Relaxed point defects in Ag2CdSnSe2S2 (C2)

Each is one defect in a periodic cell, named by the atoms that it adds and removes. Nearby atoms may have rearranged, and its site needn't be the most stable one. Unless it was free, the lattice is the bulk crystal's, which may come from another functional.

Sb in place of one Sn atom (Ag32Cd16S32SbSe32Sn15, atomic moments summing to 0.7 μB), relaxed in r2SCAN+rVV10:
128
Lattice="5.0877 11.6229 -10.513 -5.0877 11.6229 10.513 15.966 0 -5.1452" pbc="T T T"
S 17.746 13.078 -12.3
Ag 15.849 11.493 -11.907
Se 13.889 13.154 -11.159
Cd 11.799 11.678 -10.459
Cd 18.509 8.777 -10.408
Cd 18.481 14.608 -10.386
Se 9.709 13.155 -9.757
Se 16.41 10.218 -9.681
Se 16.393 16.068 -9.678
Ag 7.732 11.507 -9
Ag 14.382 8.606 -8.927
Ag 14.393 14.433 -8.913
S 5.845 13.094 -8.602
S 12.428 10.134 -8.506
S 12.43 15.955 -8.5
Sb 3.815 11.777 -7.882
Sn 17.241 5.891 -7.783
Sn 10.536 8.778 -7.829
Sn 10.53 14.604 -7.828
S 8.636 10.124 -7.152
S 15.337 7.226 -7.096
S 15.34 13.04 -7.092
S 8.636 15.959 -7.148
S 15.343 18.866 -7.091
Ag 13.383 5.699 -6.666
Ag 6.683 8.594 -6.723
Ag 13.375 11.522 -6.671
Ag 6.696 14.427 -6.704
Ag 13.396 17.335 -6.669
Se 4.67 10.197 -5.96
Se 4.634 16.018 -5.974
Se 11.366 7.322 -5.91
Se 11.354 13.141 -5.911
Se 11.358 18.944 -5.923
Cd 9.257 5.875 -5.206
Cd 9.253 11.683 -5.203
Cd 9.254 17.498 -5.192
Se 7.154 7.323 -4.479
Se 7.15 13.132 -4.476
Se 7.141 18.939 -4.489
Se 13.875 4.403 -4.434
Se 13.864 10.228 -4.431
Se 13.861 16.045 -4.43
Se 13.84 21.822 -4.44
Ag 11.838 2.813 -3.675
Ag 5.121 5.714 -3.736
Ag 11.844 8.611 -3.663
Ag 5.111 11.505 -3.734
Ag 11.84 14.432 -3.667
Ag 5.12 17.311 -3.742
Ag 11.828 20.217 -3.682
S 9.875 4.334 -3.255
S 3.169 7.239 -3.316
S 9.885 10.137 -3.251
S 3.166 13.042 -3.309
S 3.176 18.848 -3.305
S 9.872 21.745 -3.254
S 9.879 15.949 -3.245
Sn 7.981 2.981 -2.576
Sn 7.987 8.79 -2.568
Sn 1.271 11.691 -2.625
Sn 7.984 14.6 -2.567
Sn 1.271 17.515 -2.619
Sn 7.973 20.398 -2.575
Sn 14.693 17.508 -2.518
S 6.086 4.337 -1.906
S 6.091 10.144 -1.895
S 6.084 15.948 -1.898
S 6.084 21.758 -1.899
S 12.802 7.223 -1.838
S 12.797 13.044 -1.841
S 12.797 18.857 -1.843
Ag 4.126 2.813 -1.491
Ag 4.123 8.623 -1.485
Ag 4.122 14.427 -1.48
Ag 4.126 20.234 -1.475
Ag 10.836 5.712 -1.426
Ag 10.835 11.525 -1.417
Ag 10.841 17.338 -1.42
Se 2.122 4.442 -0.726
Se 8.82 7.33 -0.652
Se 2.1 10.231 -0.71
Se 2.104 16.047 -0.71
Se 8.811 18.944 -0.659
Se 2.102 21.847 -0.719
Se 8.819 13.144 -0.65
Cd 0.031 2.988 -0.018
Cd -0.001 8.769 0.002
Cd 0 14.595 0.001
Cd 0 20.405 0.003
Cd 6.713 5.874 0.054
Cd 6.713 11.692 0.055
Cd 13.421 14.595 0.107
Cd 6.711 17.487 0.055
Se 4.604 7.331 0.76
Se 11.324 10.23 0.822
Se 4.606 13.143 0.766
Se 11.318 16.047 0.821
Se 4.612 18.945 0.768
Ag 2.585 5.711 1.535
Ag 2.584 11.527 1.532
Ag 2.583 17.339 1.534
Ag 9.296 8.625 1.593
Ag 9.303 14.431 1.595
S 0.623 7.224 1.957
S 7.333 10.146 2.009
S 0.623 13.047 1.954
S 7.338 15.948 2.009
S 0.623 18.858 1.952
Sn -1.272 5.87 2.628
Sn -1.272 11.692 2.628
Sn 5.437 8.789 2.678
Sn 5.439 14.599 2.683
S 3.54 10.138 3.362
S 10.257 13.042 3.423
S 3.543 15.951 3.358
Ag 1.581 8.614 3.784
Ag 1.581 14.433 3.783
Ag 8.297 11.515 3.853
Se -0.441 10.232 4.545
Se -0.442 16.047 4.54
Se 6.272 13.141 4.601
Cd -2.539 8.771 5.258
Cd 4.169 11.685 5.314
Se 2.066 13.139 6.024
Ag 0.042 11.524 6.787
S -1.92 13.045 7.203
Sn -3.815 11.693 7.881

N in place of one S atom (Ag12Cd6NS11Se12Sn6, charge -1), relaxed in r2SCAN+rVV10:
48
Lattice="4.1672 -8.7172 5.3122 4.1672 8.7172 5.3122 -5.0877 0 10.513" pbc="T T T"
N 0.463 1.399 1.933
Ag 1.537 2.538 3.464
Ag 1.603 -2.972 3.809
Se -0.414 -1.324 4.488
Cd 4.154 5.884 5.298
Cd 4.255 -5.959 5.587
Se 2.138 -4.307 6.017
Se 2.061 1.592 5.957
Ag 0.098 -0.089 6.762
S 4.789 -1.441 7.249
S -1.893 1.429 7.213
S 4.81 4.336 7.27
Sn 3.099 -8.456 7.845
Sn 2.905 -2.822 7.938
Sn 2.899 2.987 7.923
S 0.992 -1.491 8.633
S 0.992 4.326 8.618
Ag -1.042 -2.973 9.071
Ag 5.785 -0.102 9.123
Ag -0.966 2.792 9.113
Se 3.813 -4.336 9.779
Se -2.99 -1.312 9.881
Se 3.711 1.515 9.853
Cd 1.678 -5.741 10.538
Cd 1.661 5.944 10.51
Cd 1.607 0.063 10.595
Se -0.442 -4.307 11.282
Se -0.525 1.461 11.345
Se 6.27 -1.358 11.385
Ag 4.243 -3.03 12.022
Ag 4.239 2.842 12.104
Ag -2.843 0.118 12.216
S 2.265 -1.522 12.526
S 2.234 4.359 12.491
Sn 0.364 -8.625 13.216
Sn 0.338 -2.841 13.224
Sn 0.34 3.001 13.187
S -1.555 -1.424 13.79
S 5.218 1.425 13.919
S -1.604 4.261 13.914
Ag 3.259 -0.095 14.331
Se 1.129 -4.332 15.145
Se 1.198 1.514 15.087
Cd -0.946 0.083 15.787
Se 3.693 -1.387 16.618
Ag 1.662 -3.018 17.378
Ag 1.68 2.787 17.353
S 2.656 1.456 19.228

N in place of one S atom (Ag12Cd6NS11Se12Sn6, charge +1), loosely relaxed in r2SCAN+rVV10:
48
Lattice="4.1672 -8.7172 5.3122 4.1672 8.7172 5.3122 -5.0877 0 10.513" pbc="T T T"
N 0.555 0.728 1.191
Ag 1.545 -3.134 3.944
Se -0.34 -1.281 4.342
Ag 2.063 3.242 4.324
Cd 4.207 -6.044 5.393
Cd 3.931 5.864 5.397
Se 2.21 -4.428 6.085
Se 2.083 1.438 6.111
Ag -0.042 -0.174 6.705
S 4.861 -1.433 7.302
S -1.993 1.286 7.286
S 4.714 4.378 7.309
Sn 3.002 -2.846 7.917
Sn 2.881 2.961 8.033
S 1.096 -1.453 8.562
S 1.023 4.377 8.681
Ag -0.957 2.878 8.871
Ag -0.429 -3.314 9.052
Ag 5.737 -0.059 9.215
Se 3.769 -4.495 9.735
Se 3.717 1.556 9.977
Cd 1.714 6.072 10.505
Cd 1.667 -5.941 10.557
Se -3.738 -0.573 10.58
Cd 1.64 0.026 10.621
Se -0.389 1.686 11.222
Se -0.433 -4.429 11.332
Se 5.895 -1.576 11.326
Ag 3.916 -3.358 12.083
Ag 4.161 2.973 12.199
Ag -2.064 0.255 12.524
S 2.228 -1.553 12.569
S 2.291 4.584 12.56
Sn 7.187 -0.02 12.867
Sn 0.33 -2.909 13.249
Sn 0.49 3.08 13.176
S 5.379 1.396 13.748
S -1.352 4.575 13.724
S -1.571 -1.595 14.016
Ag 3.418 -0.084 14.238
Se 1.278 1.468 14.978
Se 1.127 -4.459 15.11
Cd -0.837 0.079 15.838
Se 3.696 -1.327 16.583
Ag 1.625 -2.949 17.127
Ag 1.459 2.905 17.112
Sn 4.267 0.17 18.574
S 2.386 1.592 19.041

N in place of one S atom (Ag12Cd6NS11Se12Sn6, atomic moments summing to 0.8 μB), relaxed in r2SCAN+rVV10:
48
Lattice="4.1672 -8.7172 5.3122 4.1672 8.7172 5.3122 -5.0877 0 10.513" pbc="T T T"
N 0.349 1.429 1.932
Ag 1.523 2.727 3.188
Ag 1.662 -2.883 3.76
Se -0.4 -1.317 4.526
Cd 4.087 0.049 5.266
Cd 4.138 5.86 5.405
Cd 4.089 -5.936 5.519
Se 2.058 1.644 5.913
Se 2.042 -4.279 5.988
Ag 0.192 -0.056 6.787
S 4.765 -1.472 7.239
S -1.883 1.382 7.247
S 4.826 4.312 7.327
Sn 3.022 -8.507 7.909
Sn 2.885 -2.85 7.917
Sn 2.899 2.957 7.937
S 1.018 4.333 8.637
S 0.982 -1.532 8.653
Ag 5.709 -0.139 9.129
Ag -1.001 2.884 9.054
Ag -1.118 -2.902 9.179
Se 3.825 -4.402 9.743
Se 3.701 1.516 9.894
Se -3.042 -1.24 10.007
Cd 1.671 5.934 10.545
Cd 1.679 -5.788 10.587
Cd 1.652 -0.02 10.62
Se -0.411 -4.316 11.297
Se -0.442 1.52 11.291
Se 6.251 -1.357 11.404
Ag 4.24 -3.11 12.001
Ag -2.814 0.606 11.964
Ag 4.173 2.878 12.142
S 2.296 -1.582 12.555
S 2.213 4.405 12.587
Sn 0.34 -8.625 13.243
Sn 0.355 2.985 13.241
Sn 0.315 -2.833 13.251
S -1.549 -1.341 13.684
S 5.191 1.438 13.928
S -1.598 4.266 13.95
Ag 3.254 -0.126 14.364
Se 1.186 1.469 15.109
Se 1.06 -4.361 15.173
Se 3.693 -1.414 16.662
Ag 1.705 2.8 17.326
Ag 1.655 -3.052 17.382
S 2.592 1.417 19.218

Fe in place of one Sn atom (Ag12Cd6FeS12Se12Sn5, charge -2, atomic moments summing to 3.7 μB), loosely relaxed in r2SCAN+rVV10:
48
Lattice="4.1672 -8.7172 5.3122 4.1672 8.7172 5.3122 -5.0877 0 10.513" pbc="T T T"
S 0.533 1.384 1.972
Ag 1.594 2.745 3.722
Ag 1.445 -2.941 3.836
Se -0.499 -1.28 4.437
Cd 4.133 0.054 5.299
Cd 4.086 5.957 5.348
Cd 4.155 -5.814 5.396
Se 2.047 -4.288 6.03
Se 2.043 1.517 6.043
Ag 0.008 -0.175 6.718
S -1.905 1.435 7.223
S 4.794 -1.469 7.262
S 4.804 4.332 7.253
Fe 2.894 -8.563 7.943
Sn 2.898 -2.839 7.94
Sn 2.899 2.998 7.94
S 1.002 -1.47 8.623
S 0.997 4.333 8.632
Ag -0.999 -2.98 9.04
Ag -0.966 2.83 9.073
Ag 5.775 -0.179 9.178
Se 3.746 -4.295 9.845
Se -2.99 -1.365 9.812
Se 3.751 1.521 9.843
Cd 1.633 -5.816 10.479
Cd 1.716 5.958 10.537
Cd 1.663 0.054 10.586
Se -0.442 -4.299 11.272
Se -0.454 1.494 11.302
Se 6.298 -1.29 11.452
Ag 4.343 -2.955 12.04
Ag -2.556 -0.023 12.097
Ag 4.208 2.75 12.162
S 2.275 -1.518 12.53
S 2.254 4.334 12.492
Sn 0.352 -8.621 13.198
Sn 0.352 -2.834 13.196
Sn 0.355 3.008 13.197
S -1.567 -1.513 13.864
S 5.248 1.373 13.911
S -1.544 4.334 13.905
Ag 3.249 -0.037 14.307
Se 1.147 -4.301 15.119
Se 1.162 1.496 15.095
Se 3.699 -1.375 16.59
Ag 1.675 2.826 17.323
Ag 1.695 -2.992 17.354
S 2.604 1.429 19.173

Fe in place of one Sn atom (Ag12Cd6FeS12Se12Sn5, atomic moments summing to 3.7 μB), relaxed in r2SCAN+rVV10:
48
Lattice="4.1672 -8.7172 5.3122 4.1672 8.7172 5.3122 -5.0877 0 10.513" pbc="T T T"
S 0.494 1.357 1.988
Ag 1.58 2.749 3.717
Ag 1.484 -2.922 3.854
Se -0.499 -1.272 4.409
Cd 4.134 -5.816 5.352
Cd 4.108 5.925 5.359
Se 2.039 -4.304 6.031
Se 2.069 1.508 6.02
Ag 0.028 -0.167 6.698
S -1.895 1.406 7.227
S 4.804 -1.48 7.272
S 4.794 4.345 7.294
Fe 2.895 -8.578 7.943
Sn 2.898 -2.828 7.94
Sn 2.898 2.968 7.941
S 0.991 -1.48 8.608
S 1.003 4.349 8.591
Ag -0.95 2.848 9.047
Ag -1.019 -2.969 9.064
Ag 5.753 -0.168 9.191
Se 3.753 -4.306 9.843
Se -3.003 -1.357 9.847
Se 3.724 1.513 9.87
Cd 1.656 -5.813 10.529
Cd 1.689 5.929 10.526
Cd 1.617 0.048 10.582
Se -0.44 -4.328 11.261
Se -0.485 1.526 11.296
Se 6.297 -1.275 11.476
Ag 4.309 -2.93 12.027
Ag -2.55 0.008 12.112
Ag 4.221 2.759 12.173
S 2.267 -1.507 12.539
S 2.263 4.345 12.495
Sn 0.353 -8.644 13.199
Sn 0.352 -2.863 13.196
Sn 0.354 3.021 13.196
S -1.559 -1.505 13.858
S 5.293 1.357 13.898
S -1.556 4.341 13.901
Ag 3.255 -0.002 14.292
Se 1.142 -4.328 15.134
Se 1.193 1.527 15.094
Cd -0.909 0.052 15.813
Se 3.709 -1.363 16.553
Ag 1.718 -2.979 17.334
Ag 1.656 2.84 17.348
S 2.595 1.398 19.171

Fe in place of one Sn atom (Ag12Cd6FeS12Se12Sn5, charge +2, atomic moments summing to 2.1 μB), loosely relaxed in r2SCAN+rVV10:
48
Lattice="4.1672 -8.7172 5.3122 4.1672 8.7172 5.3122 -5.0877 0 10.513" pbc="T T T"
S 0.458 1.342 1.972
Ag 1.529 2.74 3.686
Ag 1.452 -2.885 3.858
Se -0.527 -1.289 4.431
Cd 4.109 -5.81 5.315
Cd 4.122 5.863 5.315
Se 2.021 -4.299 6.015
Se 2.093 1.516 5.983
Ag 0.056 -0.106 6.672
S -1.879 1.395 7.24
S 4.822 -1.485 7.3
S 4.802 4.355 7.312
Fe 2.896 -8.624 7.943
Sn 2.899 -2.834 7.94
Sn 2.9 2.964 7.944
S 0.975 -1.485 8.577
S 0.995 4.352 8.579
Ag -0.964 2.881 9.04
Ag -1.046 -2.936 9.07
Ag 5.724 -0.115 9.218
Se 3.773 -4.296 9.865
Se -3.016 -1.347 9.874
Se 3.706 1.518 9.909
Cd 1.682 -5.803 10.561
Cd 1.598 0.007 10.576
Cd 1.676 5.864 10.569
Se -0.433 -4.329 11.243
Se -0.497 1.521 11.267
Se 6.327 -1.292 11.458
Ag 4.341 -2.886 12.037
Ag -2.558 0.068 12.13
Ag 4.268 2.744 12.208
S 2.284 4.307 12.535
S 2.279 -1.513 12.554
Sn 0.351 -8.655 13.197
Sn 0.35 -2.863 13.195
Sn 0.353 2.976 13.195
S -1.576 -1.51 13.841
S 5.331 1.335 13.917
S -1.573 4.309 13.86
Ag 3.258 0.06 14.266
Se 1.135 -4.328 15.149
Se 1.207 1.524 15.122
Cd -0.889 0.011 15.816
Se 3.726 -1.352 16.521
Ag 1.745 -2.94 17.323
Ag 1.662 2.877 17.348
S 2.577 1.387 19.154

Fe in place of one Sn atom (Ag12Cd6FeS12Se12Sn5, charge -4, atomic moments summing to 3.7 μB), loosely relaxed in r2SCAN+rVV10:
48
Lattice="4.1672 -8.7172 5.3122 4.1672 8.7172 5.3122 -5.0877 0 10.513" pbc="T T T"
S 0.509 1.377 1.962
Ag 1.556 2.723 3.722
Ag 1.417 -2.966 3.861
Se -0.455 -1.237 4.427
Cd 4.096 0.035 5.308
Cd 4.021 5.95 5.351
Se 2.11 -4.323 6.009
Se 2.017 1.505 6.059
Ag -0.008 -0.183 6.756
S -1.933 1.43 7.205
S 4.817 4.343 7.241
S 4.79 -1.479 7.259
Fe 2.888 -8.578 7.938
Sn 2.895 -2.856 7.949
Sn 2.901 3.003 7.941
S 1.003 -1.47 8.638
S 0.988 4.349 8.637
Ag -1.031 -2.938 9.038
Ag 5.782 -0.183 9.145
Ag -0.951 2.793 9.08
Se 3.772 1.511 9.835
Se 3.689 -4.356 9.861
Se -3.038 -1.366 9.855
Cd 1.546 -5.815 10.487
Cd 1.781 5.966 10.521
Cd 1.688 0.048 10.593
Se -0.491 -4.294 11.263
Se -0.426 1.432 11.258
Se 6.255 -1.262 11.457
Ag 4.365 -2.991 11.999
Ag -2.524 0.045 12.15
Ag 4.265 2.754 12.159
S 2.435 4.416 12.41
S 2.342 -1.53 12.5
Sn 0.347 -8.652 13.201
Sn 0.349 -2.798 13.195
Sn 0.373 3.1 13.217
S -1.637 -1.516 13.889
S 5.261 1.366 13.911
S -1.718 4.402 13.968
Ag 3.223 0.011 14.257
Se 1.204 -4.3 15.117
Se 1.137 1.392 15.166
Cd -0.846 -5.801 15.902
Se 3.741 -1.382 16.555
Ag 1.716 -2.958 17.346
Ag 1.674 2.791 17.31
S 2.626 1.427 19.198

Fe in place of one Sn atom (Ag12Cd6FeS12Se12Sn5, charge -3, atomic moments summing to 3 μB), relaxed in r2SCAN+rVV10:
48
Lattice="4.1672 -8.7172 5.3122 4.1672 8.7172 5.3122 -5.0877 0 10.513" pbc="T T T"
S 0.5 1.377 1.972
Ag 1.592 2.749 3.689
Ag 1.425 -2.948 3.848
Se -0.509 -1.288 4.45
Cd 4.098 0.051 5.29
Cd 4.167 -5.812 5.4
Cd 4.107 5.954 5.359
Se 2.049 -4.296 6.035
Se 2.033 1.533 6.028
Ag 0.022 -0.167 6.724
S -1.898 1.437 7.217
S 4.842 4.342 7.241
S 4.795 -1.463 7.257
Fe 2.889 -8.605 7.943
Sn 2.899 -2.835 7.943
Sn 2.9 3.019 7.942
S 1.002 -1.465 8.63
S 0.961 4.345 8.642
Ag -1.002 -2.98 9.035
Ag -0.981 2.823 9.087
Ag 5.767 -0.169 9.171
Se 3.747 -4.309 9.841
Se -2.98 -1.352 9.819
Se 3.76 1.53 9.858
Cd 1.624 -5.819 10.475
Cd 1.694 5.958 10.527
Cd 1.696 0.048 10.6
Se -0.44 -4.32 11.244
Se -0.441 1.474 11.306
Se 6.305 -1.3 11.436
Ag 4.362 -2.962 12.026
Ag -2.57 -0.001 12.124
Ag 4.211 2.759 12.188
S 2.326 -1.514 12.514
S 2.249 4.338 12.478
Sn 0.354 -8.615 13.199
Sn 0.349 -2.818 13.199
Sn 0.356 3 13.199
S -1.624 -1.501 13.882
S 5.273 1.368 13.907
S -1.539 4.336 13.919
Ag 3.261 -0.019 14.279
Se 1.152 -4.323 15.147
Se 1.149 1.472 15.092
Se 3.687 -1.36 16.586
Ag 1.696 2.82 17.305
Ag 1.697 -2.992 17.361
S 2.602 1.433 19.179

Fe in place of one Sn atom (Ag12Cd6FeS12Se12Sn5, charge -1, atomic moments summing to 4.5 μB), relaxed in r2SCAN+rVV10:
48
Lattice="4.1672 -8.7172 5.3122 4.1672 8.7172 5.3122 -5.0877 0 10.513" pbc="T T T"
S 0.511 1.377 1.981
Ag 1.593 2.744 3.731
Ag 1.466 -2.944 3.839
Se -0.503 -1.282 4.419
Cd 4.149 0.061 5.297
Cd 4.142 -5.798 5.373
Cd 4.111 5.943 5.351
Se 2.042 -4.292 6.036
Se 2.047 1.508 6.041
Ag 0.005 -0.184 6.716
S -1.903 1.427 7.218
S 4.794 -1.472 7.265
S 4.799 4.335 7.263
Fe 2.895 -8.572 7.943
Sn 2.897 -2.832 7.939
Sn 2.899 2.989 7.941
S 1.003 -1.473 8.62
S 0.999 4.334 8.622
Ag -0.998 -2.977 9.05
Ag -0.965 2.826 9.068
Ag 5.776 -0.185 9.177
Se 3.751 -4.295 9.84
Se -2.994 -1.358 9.817
Se 3.748 1.514 9.846
Cd 1.648 -5.798 10.506
Cd 1.686 5.944 10.533
Cd 1.65 0.058 10.586
Se -0.442 -4.311 11.269
Se -0.468 1.508 11.306
Se 6.299 -1.287 11.469
Ag 4.325 -2.956 12.04
Ag -2.561 -0.022 12.098
Ag 4.205 2.75 12.157
S 2.274 -1.512 12.531
S 2.256 4.342 12.495
Sn 0.352 -8.622 13.197
Sn 0.352 -2.841 13.196
Sn 0.354 3.016 13.196
S -1.565 -1.507 13.864
S 5.275 1.372 13.904
S -1.547 4.341 13.903
Ag 3.258 -0.03 14.299
Se 1.145 -4.311 15.123
Se 1.179 1.512 15.089
Se 3.7 -1.364 16.581
Ag 1.697 -2.987 17.346
Ag 1.672 2.821 17.33
S 2.603 1.42 19.18

Fe in place of one Sn atom (Ag12Cd6FeS12Se12Sn5, charge +1, atomic moments summing to 2.9 μB), loosely relaxed in r2SCAN+rVV10:
48
Lattice="4.1672 -8.7172 5.3122 4.1672 8.7172 5.3122 -5.0877 0 10.513" pbc="T T T"
S 0.464 1.321 1.992
Ag 1.56 2.736 3.691
Ag 1.476 -2.915 3.852
Se -0.503 -1.265 4.404
Cd 4.102 -5.803 5.343
Cd 4.113 5.912 5.338
Se 2.015 -4.292 6.039
Se 2.084 1.513 6
Ag 0.052 -0.152 6.681
S -1.882 1.402 7.225
S 4.819 -1.486 7.274
S 4.79 4.359 7.297
Fe 2.896 -8.608 7.943
Sn 2.896 -2.813 7.94
Sn 2.9 2.961 7.941
S 0.976 -1.483 8.605
S 1.009 4.357 8.587
Ag -0.952 2.869 9.042
Ag -1.044 -2.965 9.073
Ag 5.73 -0.153 9.204
Se 3.773 -4.292 9.839
Se -3.009 -1.341 9.862
Se 3.713 1.516 9.888
Cd 1.688 -5.801 10.537
Cd 1.686 5.91 10.544
Cd 1.607 0.031 10.582
Se -0.431 -4.34 11.252
Se -0.49 1.531 11.281
Se 6.301 -1.266 11.479
Ag 4.318 -2.917 12.035
Ag -2.543 0.036 12.118
Ag 4.239 2.738 12.201
S 2.268 -1.515 12.549
S 2.28 4.329 12.506
Sn 0.354 -8.632 13.196
Sn 0.351 -2.877 13.195
Sn 0.355 3.008 13.195
S -1.565 -1.511 13.847
S 5.322 1.313 13.897
S -1.568 4.328 13.891
Ag 3.241 0.027 14.284
Se 1.13 -4.338 15.143
Se 1.199 1.534 15.111
Cd -0.898 0.033 15.812
Se 3.719 -1.349 16.534
Ag 1.746 -2.974 17.325
Ag 1.654 2.862 17.357
S 2.585 1.393 19.173

Ge in place of one S atom (Ag12Cd6GeS11Se12Sn6, charge -2), loosely relaxed in r2SCAN+rVV10:
48
Lattice="4.1672 -8.7172 5.3122 4.1672 8.7172 5.3122 -5.0877 0 10.513" pbc="T T T"
Ge 1.049 1.467 2.009
Ag 1.361 -2.769 3.624
Ag 1.45 3.211 3.721
Se -0.651 -1.403 4.589
Cd 4.108 0.082 5.288
Cd 4.163 -5.764 5.532
Se 2.057 1.676 5.817
Se 2.044 -4.134 5.909
Ag 0.162 0.014 6.658
S -1.922 1.429 7.145
S 4.799 4.295 7.236
S 4.763 -1.431 7.281
Sn 3.032 -8.427 7.936
Sn 2.833 -2.77 7.908
Sn 2.906 2.905 7.923
S 0.955 -1.39 8.576
S 0.954 4.179 8.668
Ag -0.951 -3.016 8.893
Ag 5.811 -0.097 9.144
Ag -0.948 2.576 9.13
Se -2.884 -1.384 9.722
Se 3.562 -4.134 9.931
Se 3.773 1.501 9.895
Cd 1.542 -5.787 10.489
Cd 1.656 0.086 10.574
Cd 1.508 5.806 10.581
Se -0.5 -4.248 11.233
Se 6.268 -1.37 11.403
Se -0.501 1.363 11.397
Ag 4.427 2.851 12.109
Ag 4.379 -2.987 12.226
Ag -2.571 -0.458 12.192
S 2.309 -1.517 12.464
S 2.264 4.215 12.456
Sn 0.349 -8.621 13.183
Sn 0.465 -2.909 13.182
Sn 0.322 2.974 13.197
S -1.455 4.471 13.881
S -1.437 -1.663 13.981
S 5.039 1.339 13.966
Ag 3.093 -0.185 14.386
Se 1.239 -4.406 15.06
Se 1.147 1.517 15.123
Cd -0.859 5.986 15.887
Se 3.607 -1.42 16.643
Ag 1.533 -3.063 17.292
Ag 1.717 2.799 17.361
S 2.652 1.456 19.214

Ge in place of one S atom (Ag12Cd6GeS11Se12Sn6), loosely relaxed in r2SCAN+rVV10:
48
Lattice="4.1672 -8.7172 5.3122 4.1672 8.7172 5.3122 -5.0877 0 10.513" pbc="T T T"
Ag 1.424 -2.687 3.42
Ag 2.295 2.344 3.941
Se -0.547 -1.311 4.501
Cd 3.972 -5.585 5.138
Cd 4.148 -0.017 5.33
Se 1.846 -4.079 5.71
Se 2.03 1.338 6.264
Ag -0.088 -0.356 6.911
S -1.917 1.385 7.166
S 4.872 4.245 7.168
S 4.78 -1.613 7.253
Ge 4.674 -6.596 7.434
Sn 2.843 -2.989 7.767
Sn 2.841 -8.45 7.905
Sn 2.979 2.97 7.967
S 1.051 -1.637 8.71
S 1.039 4.211 8.738
Ag -1.028 2.77 9.027
Ag 5.654 -0.167 9.071
Ag -1.254 -2.702 9.171
Se 3.877 -4.891 9.274
Se 3.825 1.572 9.921
Se -3.042 -1.013 10.099
Cd 1.609 -5.888 10.439
Cd 1.711 0.109 10.467
Cd 1.667 5.851 10.638
Se -0.382 -4.283 11.153
Se 6.255 -1.373 11.342
Se -0.377 1.543 11.28
Ag 4.353 2.917 12.167
S 2.294 -1.54 12.358
Ag -2.589 0.441 12.419
Ag 4.423 -2.696 12.649
S 2.348 4.401 12.649
Sn 0.379 -2.825 13.097
Sn 0.319 -8.588 13.241
Sn 0.467 2.991 13.216
S -1.508 -1.443 13.762
S 4.896 1.283 13.938
S -1.407 4.364 13.934
Ag 3.123 -0.442 14.439
Se 1.156 -4.279 15.014
Se 1.186 1.393 15.08
Cd -0.852 5.958 15.885
Se 3.685 -1.504 16.761
Ag 1.832 2.799 17.197
Ag 1.623 -3.174 17.363
S 2.521 1.407 19.14

Ge in place of one S atom (Ag12Cd6GeS11Se12Sn6, charge +2), loosely relaxed in r2SCAN+rVV10:
48
Lattice="4.1672 -8.7172 5.3122 4.1672 8.7172 5.3122 -5.0877 0 10.513" pbc="T T T"
Ge 1.086 0.822 2.938
Ag 1.529 -3.02 3.912
Se -0.133 -0.859 4.148
Ag 1.827 2.969 4.115
Cd 4.153 0.043 5.328
Cd 4.036 5.987 5.379
Se 1.915 -4.408 6.073
Se 2.054 1.457 6.194
Ag -0.001 -0.305 6.766
S 4.78 -1.586 7.188
S -1.87 1.35 7.154
S 4.806 4.428 7.272
Sn 2.879 -2.886 7.883
Sn 2.99 3.016 7.998
S 1.01 -1.541 8.644
S 1.085 4.414 8.583
Ag -0.924 2.92 8.82
Ag 5.674 -0.349 9.121
Ag -1.108 -2.801 9.224
Se 3.683 -4.536 9.676
Se 3.858 1.508 9.841
Se -3.108 -1.231 9.963
Cd 1.529 -5.881 10.502
Cd 1.716 0.095 10.501
Cd 1.332 5.695 10.708
Se -0.323 1.696 11.171
Se -0.474 -4.331 11.274
Se 6.017 -1.475 11.407
Ag 4.081 -3.329 11.928
Ag -2.046 -0.025 12.016
Ag 3.954 2.713 12.143
S 2.33 -1.561 12.379
Sn 6.858 0.558 12.679
S 2.259 4.441 12.666
Sn 0.43 -2.831 13.113
Sn 0.347 -8.571 13.233
Sn 0.381 3.006 13.264
S -1.484 4.453 13.846
S -1.501 -1.559 13.888
S 4.943 1.329 13.931
Ag 2.937 -0.137 14.262
Se 1.192 -4.323 15.06
Se 1.139 1.552 15.203
Cd -1.159 -5.379 15.303
Se 3.694 -1.255 16.569
Ag 1.751 -2.959 17.252
Ag 1.67 2.886 17.464
S 2.504 1.319 19.222

Ge in place of one S atom (Ag12Cd6GeS11Se12Sn6, charge -1, atomic moments summing to 0.6 μB), loosely relaxed in r2SCAN+rVV10:
48
Lattice="4.1672 -8.7172 5.3122 4.1672 8.7172 5.3122 -5.0877 0 10.513" pbc="T T T"
Ge 0.698 1.681 1.814
Ag 1.413 -2.78 3.598
Ag 1.939 2.507 3.801
Se -0.569 -1.333 4.56
Cd 3.952 -5.663 5.187
Cd 4.149 0.031 5.371
Cd 4.128 5.997 5.367
Se 1.911 -4.094 5.901
Se 2.036 1.445 6.166
Ag -0.047 -0.218 6.883
S -1.951 1.423 7.195
S 4.822 4.312 7.196
S 4.773 -1.512 7.331
Sn 2.902 -8.523 7.875
Sn 2.854 -2.881 7.932
Sn 2.938 2.994 7.977
S 1.029 4.348 8.608
S 0.999 -1.518 8.725
Ag -0.977 2.882 8.974
Ag -1.277 -2.676 9.173
Ag 5.774 -0.163 9.21
Se 3.79 -4.556 9.629
Se 3.831 1.594 9.914
Se -3.104 -1.04 10.065
Cd 1.604 -5.83 10.48
Cd 1.755 0.092 10.571
Cd 1.595 5.869 10.602
Se -0.415 -4.24 11.18
Se -0.335 1.592 11.233
Se 6.101 -1.483 11.435
Ag 4.126 -3.316 11.883
Ag 4.262 2.924 12.19
S 2.351 -1.57 12.44
Ag -2.349 0.278 12.464
S 2.289 4.439 12.637
Sn 0.41 -2.829 13.138
Sn 0.296 -8.596 13.225
Sn 0.404 3.034 13.212
S -1.489 -1.534 13.9
S 4.999 1.327 13.94
S -1.483 4.38 13.929
Ag 3.153 -0.304 14.407
Se 1.128 -4.312 15.051
Se 1.162 1.434 15.051
Se 3.637 -1.461 16.705
Ag 1.743 2.875 17.156
Ag 1.575 -3.107 17.352
S 2.499 1.45 19.046
